Relaxed structures: Fddd SrN6(001) on Imma Zn2SnO4(001) [spinel (100)]

2 cells of SrN6(001) on 2 of Zn2SnO4(001), with [100] along [010]; the film is strained by +3.5% and +2.1% in the plane and −2.5% along its normal. The learned potential PET-MAD placed the film on the substrate, for up to three pairs of terminations. DFT then relaxed up to 6 Å on each side of the interface, with the rest of the substrate held and the rest of the film rigid, and the same atoms of each slab alone.

The interface (N84O96Sn24Sr14Zn48), relaxed in r2SCAN+rVV10:
266
Lattice="0 6.236 0 -11.9688 0 0 0 0 60.48" pbc="T T F"
Zn -8.99 4.676 6.973
Zn -3.006 4.676 6.973
O -5.989 0.123 7.222
O -0.004 0.123 7.222
O -5.986 2.992 7.223
O -0.002 2.992 7.223
O -8.98 0.202 7.412
O -2.995 0.202 7.412
Zn -10.66 1.557 7.365
Zn -7.3 1.558 7.359
Zn -4.675 1.557 7.365
Zn -1.316 1.558 7.359
O -8.98 2.913 7.41
O -2.995 2.913 7.41
Zn -5.988 4.676 8.088
Zn -0.003 4.676 8.088
O -10.338 4.675 9.448
O -4.354 4.675 9.448
Sn -8.977 0.018 9.522
Sn -2.993 0.018 9.522
O -10.362 1.558 9.524
O -7.593 1.558 9.525
O -4.377 1.558 9.524
O -1.608 1.558 9.525
Sn -8.977 3.098 9.521
Sn -2.992 3.098 9.521
O -7.616 4.677 9.451
O -1.631 4.677 9.451
Zn -5.984 1.558 10.722
Zn 0.001 1.558 10.722
O -8.977 3.232 11.554
O -2.993 3.232 11.554
Zn -10.473 4.677 11.649
Zn -7.481 4.677 11.649
Zn -4.488 4.677 11.649
Zn -1.496 4.677 11.649
O -8.977 6.123 11.555
O -2.993 6.123 11.555
O -5.984 3.224 11.776
O 0 3.224 11.776
O -5.984 6.13 11.776
O 0 6.13 11.776
Zn -8.977 1.559 12.592
Zn -2.992 1.559 12.592
Sn -5.984 0 13.814
Sn 0 0 13.814
O -10.57 1.559 13.819
O -7.384 1.559 13.819
O -4.585 1.559 13.819
O -1.399 1.559 13.819
Sn -5.984 3.118 13.814
Sn 0 3.118 13.814
O -10.57 4.677 13.808
O -7.384 4.677 13.808
O -4.585 4.677 13.808
O -1.399 4.677 13.808
Zn -8.977 4.677 15.035
Zn -2.992 4.677 15.035
O -5.984 0.106 15.852
O 0 0.106 15.852
O -5.984 3.013 15.852
O 0 3.013 15.852
Zn -10.473 1.559 15.979
Zn -7.481 1.559 15.979
Zn -4.488 1.559 15.979
Zn -1.496 1.559 15.979
O -8.977 0.106 16.105
O -2.992 0.106 16.105
O -8.977 3.013 16.105
O -2.992 3.013 16.105
Zn -5.984 4.677 16.922
Zn 0 4.677 16.922
Sn -8.977 0 18.143
Sn -2.992 0 18.143
O -10.376 1.559 18.138
O -7.577 1.559 18.138
O -4.391 1.559 18.138
O -1.593 1.559 18.138
Sn -8.977 3.118 18.143
Sn -2.992 3.118 18.143
O -10.376 4.677 18.149
O -7.577 4.677 18.149
O -4.391 4.677 18.149
O -1.593 4.677 18.149
Zn -5.984 1.559 19.365
Zn 0 1.559 19.365
O -8.977 3.224 20.181
O -2.992 3.224 20.181
O -8.977 6.13 20.181
O -2.992 6.13 20.181
Zn -10.473 4.677 20.308
Zn -7.481 4.677 20.308
Zn -4.488 4.677 20.308
Zn -1.496 4.677 20.308
O -5.984 3.224 20.435
O 0 3.224 20.435
O -5.984 6.13 20.435
O 0 6.13 20.435
Zn -8.977 1.559 21.251
Zn -2.992 1.559 21.251
Sn -5.984 0 22.473
Sn 0 0 22.473
O -10.57 1.559 22.479
O -7.384 1.559 22.479
O -4.585 1.559 22.479
O -1.399 1.559 22.479
Sn -5.984 3.118 22.473
Sn 0 3.118 22.473
O -10.57 4.677 22.468
O -7.384 4.677 22.468
O -4.585 4.677 22.468
O -1.399 4.677 22.468
Zn -8.977 4.677 23.695
Zn -2.992 4.677 23.695
O -5.984 0.106 24.511
O 0 0.106 24.511
O -5.984 3.013 24.511
O 0 3.013 24.511
Zn -10.473 1.559 24.638
Zn -7.481 1.559 24.638
Zn -4.488 1.559 24.638
Zn -1.496 1.559 24.638
O -8.977 0.106 24.765
O -2.992 0.106 24.765
O -8.977 3.013 24.765
O -2.992 3.013 24.765
Zn -5.984 4.677 25.581
Zn 0 4.677 25.581
Sn -2.998 0.001 26.794
O -10.365 1.557 26.758
O -7.579 1.557 26.799
O -4.398 1.556 26.782
O -1.616 1.556 26.771
Sn -8.977 3.117 26.801
Sn -2.998 3.112 26.798
O -10.372 4.675 26.808
O -7.583 4.675 26.835
O -4.394 4.674 26.783
O -1.61 4.675 26.814
Sn -8.977 6.234 26.806
Zn 0 1.558 27.928
Zn -5.982 1.553 28.009
O -9.016 3.191 28.843
O -3.053 3.215 28.843
O -3.056 6.128 28.836
O -9.014 6.155 28.849
Zn -4.552 4.676 28.858
O -0.033 3.185 28.998
Zn -10.495 4.667 28.974
Zn -7.566 4.664 29.021
Zn -1.56 4.678 28.97
O -0.018 6.163 28.992
O -5.964 3.235 29.069
O -5.981 6.106 29.067
Zn -3.069 1.547 29.956
Zn -9.047 1.56 29.97
Sn -0.067 0.001 31.003
Sn -0.099 3.113 31.012
O -10.708 4.662 31.044
O -1.421 4.691 31.039
O -4.694 1.536 31.15
O -1.416 1.545 31.141
O -7.42 1.568 31.111
Sn -6.041 3.108 31.09
O -7.387 4.654 31.077
Sn -6.083 6.23 31.086
O -10.679 1.564 31.388
O -4.82 4.688 31.675
N -0.169 3.475 33.409
N -11.885 5.798 33.436
N -6.318 0.348 33.498
N -6.151 1.509 33.548
N -5.992 2.663 33.489
N -0.037 4.64 33.478
Sr -10.402 1.648 34.213
Sr -4.458 4.766 34.172
N -8.158 2.438 35.591
N -3.517 2.698 35.59
N -2.128 5.558 35.555
N -9.509 5.81 35.61
N -1.385 0.223 35.672
N -7.408 3.336 35.709
N -0.625 1.109 35.794
N -4.241 1.783 35.77
N -6.64 4.211 35.832
N -10.238 4.898 35.784
N -4.956 0.876 35.933
N -10.957 3.993 35.938
Sr -7.375 0.206 37.121
Sr -1.399 3.323 37.116
N -9.834 0.749 38.512
N -10.427 1.745 38.491
N -11.023 2.743 38.492
N -3.849 3.867 38.512
N -4.443 4.863 38.491
N -5.038 5.861 38.492
N -1.468 0.18 38.624
N -2.05 1.184 38.62
N -6.857 2.299 38.612
N -7.452 3.298 38.624
N -8.035 4.302 38.62
N -0.872 5.417 38.612
Sr -4.451 1.742 39.98
Sr -10.435 4.86 39.98
N -11.256 0.892 41.327
N -10.445 1.745 41.347
N -9.612 2.59 41.33
N -5.271 4.01 41.327
N -4.46 4.863 41.347
N -3.628 5.708 41.33
N -7.455 0.191 41.424
N -6.633 1.033 41.435
N -1.471 3.309 41.424
N -0.649 4.151 41.435
N -2.28 2.456 41.453
N -8.265 5.574 41.453
Sr -1.46 0.183 42.792
Sr -7.445 3.301 42.792
N -3.849 0.749 44.172
N -4.443 1.745 44.152
N -5.038 2.743 44.153
N -9.834 3.867 44.172
N -10.427 4.863 44.152
N -11.023 5.861 44.153
N -7.452 0.18 44.285
N -8.035 1.184 44.281
N -0.872 2.299 44.273
N -1.468 3.298 44.285
N -2.05 4.302 44.281
N -6.857 5.417 44.273
Sr -10.435 1.742 45.641
Sr -4.451 4.86 45.641
N -5.271 0.892 46.987
N -4.46 1.745 47.007
N -3.628 2.59 46.991
N -11.256 4.01 46.987
N -10.445 4.863 47.007
N -9.612 5.708 46.991
N -1.471 0.191 47.085
N -0.649 1.033 47.096
N -8.265 2.456 47.114
N -7.455 3.309 47.085
N -6.633 4.151 47.096
N -2.28 5.574 47.114
Sr -7.451 0.186 48.439
Sr -1.466 3.304 48.439
N -9.71 0.83 49.771
N -10.439 1.747 49.762
N -11.169 2.663 49.772
N -3.726 3.948 49.771
N -4.454 4.865 49.762
N -5.184 5.781 49.772
N -1.468 0.19 50.037
N -2.147 1.145 50.027
N -6.773 2.355 50.015
N -7.453 3.308 50.037
N -8.131 4.263 50.027
N -0.789 5.473 50.015
Sr -4.466 1.752 51.195
Sr -10.45 4.87 51.195
N -10.691 0.61 52.723
N -10.475 1.76 52.741
N -4.706 3.728 52.723
N -4.491 4.878 52.741
N -10.261 2.909 52.764
N -4.276 6.027 52.764
